Relaxed surfaces of CaSi2O5 (P-1)

Miller indices refer to the conventional cell with roughly a = 6.5 Å, b = 7.2 Å, c = 7.5 Å, alpha = 69.6°, beta = 81.4°, gamma = 84.8°. A slab's termination, or an adsorbate's site, needn't be the most stable one. Unless it was free, the lattice is the bulk crystal's, which may come from another functional.

A (011) slab (12 Ca, 60 O and 24 Si atoms), relaxed in r2SCAN+rVV10 with the first 32 atoms held:
96
Lattice="6.4662 0 0 -0.3764 8.4095 0 0 0 35.7883" pbc="T T F"
Si 3.889 3.516 15.03
O 2.279 7.051 15.399
O 0.767 1.106 15.532
O 5.438 2.973 15.475
O 4.089 5.154 15.683
Ca -0.007 5.103 16.221
Ca 3.036 0.717 16.346
O 2.95 3.05 16.331
O 5.957 7.334 16.282
Si 6.293 2.022 16.504
Si 3.054 6.141 16.465
O 5.315 1.041 17.366
O 0.669 3.072 17.391
O 2.045 5.215 17.358
O 3.757 7.178 17.517
Si 2.373 3.533 17.894
Si 5.417 7.738 17.894
O 0.612 8.298 18.271
O 2.7 1.852 18.43
O 4.077 3.994 18.397
O 5.896 6.025 18.422
Si 1.691 0.925 19.323
Si 4.918 5.045 19.285
Ca 1.709 6.35 19.442
O 1.795 4.016 19.457
O 4.877 8.142 19.506
Ca 4.753 1.964 19.567
O 0.656 1.912 20.105
O 5.774 4.094 20.314
O 3.978 5.961 20.256
O 2.466 0.016 20.389
Si 0.856 3.551 20.758
O 2.638 7.277 7.924
Ca 1.674 5.51 8.991
Si 3.014 8.125 9.18
O 3.42 1.379 9.273
O 6.101 5.728 9.481
O 1.512 3.276 9.575
O 4.574 7.912 9.679
Ca 6.053 1.521 10.342
Si 2.615 2.391 10.279
O 2.037 7.579 10.361
Si 5.418 6.738 10.454
O 3.9 3.305 10.901
O 1.773 1.483 11.395
O -0.177 7.789 11.362
O 4.427 5.819 11.472
Si 1.465 8.005 11.919
Si 4.7 4.252 11.975
O -0.13 4.329 12.231
O 1.689 6.311 12.428
O 3.491 0 12.463
O 5.424 1.914 12.478
Si 4.359 1.066 13.3
Si 0.671 5.388 13.257
O 1.203 0.062 13.489
Ca 1.033 2.348 13.468
O 4.04 4.217 13.465
Ca 3.671 6.508 13.624
O 6.083 6.35 14.07
O 3.375 2.014 14.228
O 1.374 4.435 14.337
O 5.114 0.104 14.402
Si -0.161 7.978 14.753
Si 4.53 7.498 21.035
O 6.097 6.963 21.386
O 3.371 2.632 21.451
O 1.37 5.053 21.561
O 5.129 0.716 21.718
Ca 1.074 0.558 22.164
O 0.705 2.85 22.323
Ca 3.712 4.719 22.32
O 3.542 7.005 22.299
Si 4.074 1.679 22.531
Si 0.386 6.001 22.489
O 5.788 5.153 23.311
O 1.254 7.067 23.325
O 3.056 0.756 23.36
O 4.875 2.738 23.558
Si 0.045 2.815 23.814
Si 2.904 7.472 23.869
O 0.318 1.248 24.317
O 2.972 5.583 24.394
O 4.546 7.687 24.426
O 0.845 3.762 24.887
Si 5.793 0.329 25.334
Ca 5.159 5.546 25.446
O 2.331 7.897 25.428
Si 2.13 4.675 25.509
O -0.205 7.564 26.109
O 3.233 3.791 26.213
O 5.11 1.338 26.307
O 1.326 5.688 26.515
Si 1.355 7.351 26.608
Ca 3.071 1.557 26.798
O 1.73 8.199 27.864

A (-111) slab (12 Ca, 60 O and 24 Si atoms), relaxed in r2SCAN+rVV10 with the first 34 atoms held:
96
Lattice="8.4179 0 0 3.6581 9.4499 0 0 0 27.3041" pbc="T T F"
O 5.49 4.436 11.594
O 8.497 8.495 11.61
Si 5.843 0.291 11.947
O 0.508 0.563 11.897
Ca 2.843 0.568 11.874
O 9.744 6.309 12.235
O 4.9 1.534 12.306
Si 8.012 6.954 12.387
O 7.466 2.924 12.468
O 6.279 7.599 12.54
Si 6.522 4.167 12.827
O 3.439 3.895 12.877
Ca 9.522 3.89 12.9
O 6.875 0.022 13.181
O 7.527 5.413 13.164
Si 8.503 0.648 13.511
O 1.594 1.635 13.699
O 4.332 6.109 13.732
Si 5.344 7.358 13.855
O 8.439 7.574 13.964
O 4.355 8.639 14.135
O 5.642 3.923 14.183
Ca 10.691 7.303 14.266
Si 3.947 4.458 14.437
Ca 5.622 1.613 14.609
O 3.54 0.278 14.74
O 2.253 4.993 14.692
O 7.873 1.342 14.911
Si 2.551 1.558 15.02
O 3.563 2.807 15.142
O 6.3 7.281 15.175
Si 7.809 8.268 15.363
O 8.786 3.503 15.71
O 9.437 8.894 15.694
O 4.501 2.813 7.405
O 2.274 0.781 7.479
Ca 10.535 5.565 7.921
O 8.359 5.929 7.939
O 4.282 5.463 8.121
Si 3.369 1.826 8.168
O 6.158 7.671 8.211
Si 4.919 4.065 8.411
Si 5.316 8.997 8.411
O 2.216 3.062 8.484
O 3.676 8.898 8.649
O 6.524 4.305 8.825
Ca 8.272 8.2 9.038
O 4.131 0.918 9.227
Si 7.805 5.3 9.269
O 10.025 6.95 9.562
O 8.633 1.722 9.739
Si 1.297 2.885 9.814
O 4.436 3.363 9.83
O 8.834 4.242 10.007
Ca 5.216 6.702 10.146
O 5.455 9.186 10.087
Si 0.037 0.003 10.361
Ca 6.563 2.558 10.352
O 6.735 0.371 10.57
O 7.469 6.32 10.553
O 3.229 5.351 10.733
Si 10.731 6.68 10.938
O 2.341 2.864 11.072
O 3.448 7.826 11.135
Si 3.825 3.928 11.289
Ca 6.836 4.945 15.737
O 4.521 4.986 16.014
Si 9.855 4.637 16.188
O 1.667 1.287 16.326
Si 8.377 1.855 16.482
O 2.935 7.334 16.473
O 6.598 2.485 16.752
O 8.805 5.745 16.926
Si 10.541 8.634 16.911
O 7.476 8.201 16.957
O 7.953 0.35 17.215
O 2.476 4.387 17.406
Ca 5.141 7.866 17.499
Si 4.118 4.84 17.591
O 6.304 5.589 17.75
O 8.879 2.546 17.941
Si 5.785 2.296 18.174
O 4.829 0.979 18.257
O 4.61 3.438 18.276
Si 7.735 5.787 18.349
O 9.747 8.381 18.318
Si 8.011 8.731 18.45
O 3.994 6.07 18.61
Ca 2.556 1.86 18.774
O 6.532 9.127 19.025
Ca 10.345 6.309 19.122
O 8.038 7.117 19.196
O 8.371 4.666 19.332
O 6.791 2.491 19.442
Si 8.363 2.989 19.414
O 1.075 2.525 20.389

A (210) slab (16 Ca, 80 O and 32 Si atoms), relaxed in r2SCAN+rVV10 with the first 63 atoms held:
128
Lattice="7.5281 0 0 3.365 14.7083 0 0 0 29.0969" pbc="T T F"
O 7.541 3.999 11.736
Si 6.465 7.708 11.749
O 6.113 13.609 11.828
O 6.961 1.51 11.892
O 9.042 12.94 11.911
O 7.963 8.106 12.291
Ca 3.745 14.055 12.302
O 4.353 1.457 12.568
Si 6.361 4.802 12.604
O 9.267 10.297 12.639
Ca 4.203 10.073 12.776
O 6.423 11.082 12.75
O 5.336 7.903 12.911
O 4.814 5.369 12.952
Si 5.845 1.772 13.057
Si 3.842 6.816 13.076
Si 9.367 11.859 13.094
O 2.348 5.729 13.24
O 2.87 8.262 13.199
O 1.26 2.55 13.401
Ca 3.481 3.559 13.376
O 5.945 3.335 13.512
Si 8.851 8.83 13.548
O 3.331 12.174 13.583
Ca 7.304 14.285 13.849
O 7.249 5.525 13.861
O 6.17 0.691 14.24
O 1.571 0.023 14.323
O 8.251 12.122 14.259
Si 8.747 5.924 14.402
O 7.67 9.632 14.415
Si 6.789 11.121 14.548
Si 1.466 1.609 14.695
O 5.907 12.609 14.682
O 8.642 7.51 14.774
O 5.327 10.12 14.838
O 4.043 6.842 14.857
O 2.964 2.008 15.236
Ca 6.274 7.956 15.248
O 2.719 10.067 15.513
Si 4.727 13.412 15.549
O 4.268 4.198 15.585
Ca 6.732 3.974 15.721
O 1.424 4.983 15.696
O 7.865 1.804 15.857
O 10.708 13.979 15.898
Si 6.371 0.717 16.021
Si 4.368 5.761 16.04
Si 4.211 10.382 16.003
O 5.399 2.164 16.145
O 8.242 14.338 16.186
O 7.154 11.159 16.347
Ca 9.375 12.168 16.321
Si 3.851 2.731 16.493
O 5.86 6.076 16.529
O 4.311 11.945 16.458
Ca 2.305 8.187 16.795
O 5.615 14.135 16.806
O 3.251 6.023 17.205
O 4.536 9.301 17.186
O 7.465 8.632 17.269
Si 7.113 14.534 17.348
O 2.671 3.534 17.361
O 7.259 0.22 7.87
O 3.953 12.146 8.427
O 4.221 7.33 8.656
Si 3.763 13.805 8.743
O 2.983 4.488 9.204
O 5.261 14.11 9.305
Ca 5.842 1.232 9.445
Ca 5.031 5.6 9.534
O 3.354 1.648 9.562
O 9.264 7.723 9.721
Si 3.597 11.175 9.682
Si 3.335 7.906 9.808
O 9.517 11.477 9.836
O 3.573 9.578 9.955
O 7.783 14.257 10.012
Si 3.435 3.217 10.058
O 10.214 13.802 10.05
Si 2.837 0.214 10.341
Ca 8.2 9.574 10.317
O 7.275 11.826 10.333
Si 8.704 12.884 10.309
O 5.01 3.405 10.421
O 6.211 8.646 10.514
Ca 1.58 5.698 10.75
O 4.588 11.65 10.953
O 3.665 6.908 11.217
O 1.626 1.043 11.251
O 2.335 3.375 11.333
O 6.582 6.091 11.38
Si 6.137 12.027 11.461
Si 0.918 2.505 11.786
Si 1.762 5.046 17.3
Si 7.373 10.225 17.671
O 6.559 0.785 17.818
O 3.655 1.406 17.798
O 7.901 4.127 17.769
O 8.545 6.478 17.784
Ca 1.15 1.933 18.339
O 8.89 10.524 18.294
O 5.22 4.025 18.542
O 10.297 12.826 18.461
O 7.458 13.435 18.495
Si 7.313 7.327 18.685
Si 4.77 9.365 18.815
O 6.174 10.459 18.75
Si 10.339 14.326 18.945
Si 6.766 4.303 18.987
O 3.332 8.328 19.005
O 5.76 8.007 19.071
Ca 5.182 12.664 19.237
O 6.776 5.865 19.437
O 3.877 10.709 19.416
O 0.881 0.058 19.479
Ca 4.391 6.219 19.467
Ca 5.22 2.006 19.568
Si 9.748 10.839 19.724
O 8.27 8 19.779
O 7.172 3.06 19.914
Si 7.997 13.315 20.128
O 9.113 14.565 20.1
Si 2.27 8.119 20.318
O 8.902 12.004 20.458
O 9.7 9.655 20.866
O 6.646 13.404 20.884
O 2.885 6.836 20.992

A (10-1) slab (12 Ca, 60 O and 24 Si atoms), relaxed in r2SCAN+rVV10 with the first 34 atoms held:
96
Lattice="7.2295 0 0 3.2285 10.0764 0 0 0 28.2012" pbc="T T F"
O 3.68 8.63 11.737
O 0.828 1.101 11.987
O 6.003 6.006 12.07
O 3.444 0.432 12.189
O 8.609 5.126 12.153
O 7.966 7.683 12.21
O 2.629 2.886 12.354
Si 7.511 6.217 12.667
Si 2.22 1.349 12.762
Si 2.841 4.475 12.921
Si 4.984 0.152 13.105
Si 5.604 3.279 13.264
Si 3.542 8.487 13.359
O 5.196 1.742 13.672
O 4.381 4.195 13.837
O 3.087 7.021 13.816
O 9.674 9.578 13.873
O 6.997 3.526 14.039
O 5.05 8.698 13.956
O 7.374 6.074 14.289
O 2.134 1.161 14.38
O 2.105 4.432 14.419
O 7.334 9.561 14.379
Ca 5.05 6.327 14.822
Ca 7.082 1.406 15.242
Si 7.825 4.627 15.252
Ca 8.568 7.848 15.261
Si 5.824 9.666 15.252
Ca 3.369 2.928 15.681
O 6.315 4.823 16.084
O 6.285 8.094 16.123
O 4.314 9.77 16.124
O 1.046 3.181 16.214
O 8.653 5.729 16.464
O 6.502 2.308 7.344
O 3.155 3.112 7.5
O 9.355 9.759 7.52
O 1.474 0.592 7.577
O 6.345 5.792 7.642
O 3.689 5.88 7.602
O 5.145 8.125 7.756
Si 7.152 1.006 7.893
Si 5.012 6.584 8.198
Si 3.226 4.453 8.279
Si 5.414 9.541 8.483
Ca 4.684 2.043 8.575
Si 8.527 8.871 8.604
Si 7.543 5.697 8.722
O 8.112 7.264 8.725
O 7.07 9.689 8.689
O 1.703 4.841 8.874
O 4.324 4.169 9.517
O 6.988 1.225 9.587
O 9.561 8.871 9.819
O 4.892 6.595 9.855
O 6.8 5.009 9.991
O 4.826 9.683 9.965
Ca 7.905 3.166 10.775
Si 5.199 5.04 10.813
Ca 2.518 6.871 10.811
Si 10.406 10.057 10.811
Ca 5.976 8.412 11.441
O 5.739 0.258 11.631
O 5.734 3.528 11.647
O 3.714 5.195 11.681
O 3.385 0.573 16.517
O 3.284 7.545 16.631
O 9.215 9.768 16.591
O 4.06 5.041 16.708
O 5.324 2.232 16.932
Si 4.864 0.704 17.178
Si 2.837 6.046 17.178
Si 3.453 9.069 17.368
Si 5.59 4.815 17.622
Si 6.203 7.844 17.722
Si 8.173 3.067 17.855
O 5.77 6.361 18.21
O 2.449 3.411 18.345
O 7.72 7.945 18.275
O 4.994 8.779 18.292
O 7.06 4.139 18.419
O 0.581 1.639 18.479
O 2.762 6.165 18.733
O 4.742 0.421 18.783
O 9.966 9.109 18.877
O 4.761 4.244 19.03
Ca 2.535 0.692 19.503
Ca 5.823 2.273 19.515
Si 8.23 8.87 19.606
Si 3.308 3.785 19.751
Ca 8.14 5.942 19.887
Ca 3.831 7.505 20.07
O 3.749 2.374 20.388
O 6.784 9.057 20.381
O 8.983 7.873 20.685
O 2.492 4.684 20.769

A (101) slab (12 Ca, 60 O and 24 Si atoms), relaxed in r2SCAN+rVV10:
96
Lattice="7.2295 0 0 2.0383 8.9921 0 0 0 30.5835" pbc="T T F"
O 2.014 1.943 7.471
O 4.507 7.728 8.148
Ca 0.878 0.216 8.256
Si 2.777 2.474 8.728
O 7.803 8.673 8.738
O 3.039 4.091 8.822
Ca 5.327 4.474 8.796
O 4.371 2.022 8.954
O 1.808 6.317 9.214
O 6.422 6.457 9.613
Si 7.819 7.275 9.557
Si 4.866 7.409 9.654
Si 5.104 0.853 9.871
O 6.728 1.563 9.865
O 4.187 5.866 10.019
O 1.904 1.962 10.057
Si 2.644 5.081 10.176
O 5.833 8.78 10.259
O 1.094 4.25 10.439
O 3.504 8.184 10.548
Si 7.687 2.723 10.627
O 6.102 3.706 10.868
O 8.107 7.893 11.132
O 3.473 3.851 11.427
O 4.855 1.515 11.585
Si 2.448 7.609 11.632
O 2.315 5.991 11.699
Si 4.864 3.146 11.763
Ca 2.562 0.693 11.978
Ca 7.101 5.552 11.978
O 0.613 2.268 12.244
O 5.134 6.598 12.562
O 2.698 8.34 13.021
O 5.253 3.598 13.292
Ca 3.411 5.184 13.496
Ca 5.979 0.367 13.623
Si 1.015 2.779 13.757
O 1.083 4.41 13.802
O 5.717 8.84 13.922
Si 5.581 7.207 13.961
O 2.413 2.045 14.079
O 7.094 6.642 14.235
O 7.021 2.281 14.72
Si 5.483 3.217 14.928
O 4.747 1.719 15.042
O 2.15 6.275 15.113
O 4.476 6.803 15.086
Si 3.229 0.921 15.292
Si 7.862 5.417 15.292
O 1.71 0.122 15.542
O 4.02 4.03 15.497
O 6.346 4.559 15.471
Si 3.012 7.616 15.655
O 8.704 8.553 15.864
O 1.402 4.191 16.349
O 6.082 8.788 16.505
Si 2.915 3.626 16.623
O 2.778 1.994 16.661
O 7.412 6.423 16.782
Si 7.481 8.055 16.827
Ca 0.478 1.475 16.961
Ca 5.084 5.649 17.088
O 3.242 7.236 17.291
O 5.798 2.493 17.563
O 3.361 4.235 18.021
O 7.882 8.566 18.34
Ca 3.895 1.149 18.606
Ca 1.394 5.282 18.605
Si 3.631 7.687 18.821
O 6.181 4.842 18.884
O 1.602 0.326 18.999
Si 6.047 3.225 18.952
O 5.023 6.983 19.156
O 7.618 2.94 19.451
O 2.393 7.128 19.716
O 4.991 2.649 20.036
Si 8.038 8.11 19.957
O 7.401 6.583 20.145
O 2.663 2.054 20.324
Si 5.851 5.752 20.408
O 6.591 8.871 20.526
O 4.309 4.967 20.565
O 6.958 0.278 20.718
Si 1.353 0.988 20.713
Si 3.629 3.425 20.929
Si 7.905 3.558 21.027
O 2.073 4.377 20.971
O 6.687 4.516 21.369
O 4.124 8.812 21.629
O 0.693 2.161 21.846
Ca 3.168 6.36 21.787
O 5.456 6.742 21.762
Si 5.719 8.359 21.856
Ca 5.579 1.625 22.328
O 3.988 3.106 22.436
O 6.481 8.89 23.112

A (110) slab (12 Ca, 60 O and 24 Si atoms), relaxed in r2SCAN+rVV10:
96
Lattice="7.5281 0 0 -1.6341 9.0996 0 0 0 30.7111" pbc="T T F"
O 5.419 0.6 7.856
O 0.793 5.148 7.902
Ca 4.055 2.052 8.978
Ca -0.52 6.612 9.02
Si 4.425 8.885 9.041
O 1.627 2.668 9.101
Si 1.463 4.341 9.077
O 4.577 7.213 9.105
O 0.097 0.248 9.397
O 3.048 4.791 9.355
O 2.592 0.604 9.976
O 5.539 5.161 9.983
Si 3.928 5.984 10.14
Si 1.004 1.455 10.158
O 4.989 0.201 10.266
O 0.43 4.773 10.336
O -0.395 2.472 10.561
O 2.541 7 10.566
Si 6.458 3.999 10.82
Si 1.878 8.534 10.804
O 4.919 3.044 11.133
O 0.347 7.615 11.17
O 0.917 0.831 11.848
O 2.268 3.238 11.815
O 3.832 5.347 11.825
O 5.221 7.857 11.89
Ca 6.015 1.08 12.066
Si 3.761 3.696 12.104
Si -0.796 8.295 12.139
Ca 1.419 5.641 12.226
O 3.737 0.042 12.376
O 6.594 4.585 12.4
O 4.091 3.233 13.635
O -0.423 7.78 13.648
Ca 4.887 6.486 13.669
Ca 1.812 2.134 13.772
O 6.867 2.387 13.859
Si -0.566 4.015 13.908
Si 2.387 8.686 13.911
O 2.469 7.067 13.958
O 5.51 0.185 14.237
O 0.93 4.494 14.186
O 2.893 0.162 14.914
O 5.836 4.635 14.895
O 0.436 0.627 15.01
O 3.452 5.205 15.003
Si 6.435 1.307 15.202
Si 4.319 3.749 15.356
Si -0.262 8.299 15.356
Si 2.202 6.191 15.51
O 5.185 2.293 15.708
O 0.673 6.87 15.702
O 2.802 2.863 15.816
O 5.744 7.336 15.797
O 0.179 3.004 16.525
O 3.128 7.313 16.474
O 6.168 0.431 16.753
Si 1.675 3.483 16.803
Si 4.616 7.912 16.8
O 1.77 5.111 16.852
Ca -0.703 5.364 16.939
Ca 3.75 1.012 17.042
O 4.546 4.265 17.076
O -0.102 8.817 17.063
O 2.044 2.913 18.311
O 4.9 7.456 18.335
Ca -0.31 1.856 18.485
Si 4.877 3.802 18.607
Ca 2.623 6.418 18.645
Si 0.271 8.303 18.572
O 1.782 8.74 18.821
O 4.805 2.151 18.886
O 6.369 4.26 18.896
O 0.193 6.667 18.863
O -0.872 8.983 19.541
O 3.718 4.454 19.579
Si 2.179 3.499 19.891
Si 5.125 8.064 19.907
O 6.096 0.497 20.145
O 1.504 5.026 20.15
O 0.679 2.725 20.375
O 3.648 7.296 20.445
Si 4.71 1.514 20.571
Si 0.105 6.043 20.553
O 3.098 2.337 20.728
O 6.045 6.894 20.735
O 1.012 7.25 21.315
O 5.589 2.707 21.356
O 4.06 0.285 21.606
Si -0.354 3.157 21.634
O -0.518 4.83 21.61
Ca 1.629 0.886 21.691
Ca 4.582 5.446 21.733
Si 2.579 7.713 21.67
O 0.317 2.35 22.809
O 3.218 6.898 22.855
